Relaxed point defects in Sc5AsTe5 (C2/m)

Each is one defect in a periodic cell, named by the atoms that it adds and removes. Nearby atoms may have rearranged, and its site needn't be the most stable one. Unless it was free, the lattice is the bulk crystal's, which may come from another functional.

One Te vacancy (As6Sc30Te29, net moment 1.3 μB), relaxed in r2SCAN+rVV10:
65
Lattice="12.8676 0 0.0161 9.0409 8.6694 -7.6879 -9.0409 8.6694 7.6879" pbc="T T T"
As 15.478 8.668 -7.67
Sc 13.043 8.668 -6.464
Te 19.358 8.693 -6.309
Sc 16.633 8.663 -5.255
Te 16.811 5.784 -5.086
Te 10.337 8.69 -5.095
Te 16.931 11.559 -5.077
Te 7.737 5.795 -3.84
Te 14.171 8.692 -3.832
Te 11.532 5.784 -2.578
Te 5.138 8.69 -2.585
Te 11.412 11.559 -2.586
Sc 11.718 2.89 -2.435
Sc 5.279 5.788 -2.398
Sc 11.71 8.663 -2.409
Sc 11.71 14.455 -2.409
Sc 5.165 11.559 -2.317
Te 8.995 2.89 -1.388
Te 8.985 8.693 -1.355
Te 8.985 14.425 -1.355
Te 2.575 5.784 -1.35
Te 2.529 11.559 -1.335
Sc 2.453 2.89 -1.235
Sc 8.858 5.791 -1.194
Sc 2.432 8.668 -1.216
Sc 2.432 14.45 -1.216
Sc 8.863 11.559 -1.06
Sc 6.457 2.89 0.014
As 12.883 2.89 -0.005
As 6.437 5.781 0.018
Sc 12.873 5.774 0.003
Sc 6.429 8.674 0.021
As 12.865 8.668 0.007
As 6.418 11.559 0.029
Sc 12.844 11.559 0.01
Sc 6.429 14.444 0.021
As 12.865 14.451 0.007
Sc 10.438 2.89 1.084
Sc 4.002 5.781 1.224
Sc 10.444 8.658 1.218
Sc 3.981 11.559 1.243
Sc 10.444 14.461 1.218
Te 3.905 2.89 1.343
Te 10.317 5.756 1.379
Te 3.859 8.665 1.358
Te 10.306 11.559 1.412
Te 3.859 14.453 1.358
Sc 1.269 2.89 2.325
Sc 7.592 5.786 2.433
Sc 1.155 8.661 2.406
Sc 1.155 14.457 2.406
Sc 7.583 11.559 2.459
Te 1.296 5.759 2.593
Te 7.77 8.665 2.602
Te 1.299 11.559 2.581
Te -1.304 8.654 3.848
Te 5.13 5.757 3.856
Te 5.13 11.559 3.856
Te -3.903 5.759 5.103
Te 2.491 8.665 5.11
Te -3.906 11.559 5.115
Sc -3.762 8.661 5.29
Te -6.466 8.665 6.338
Sc -0.183 8.658 6.494
Sc 3.832 8.674 7.691
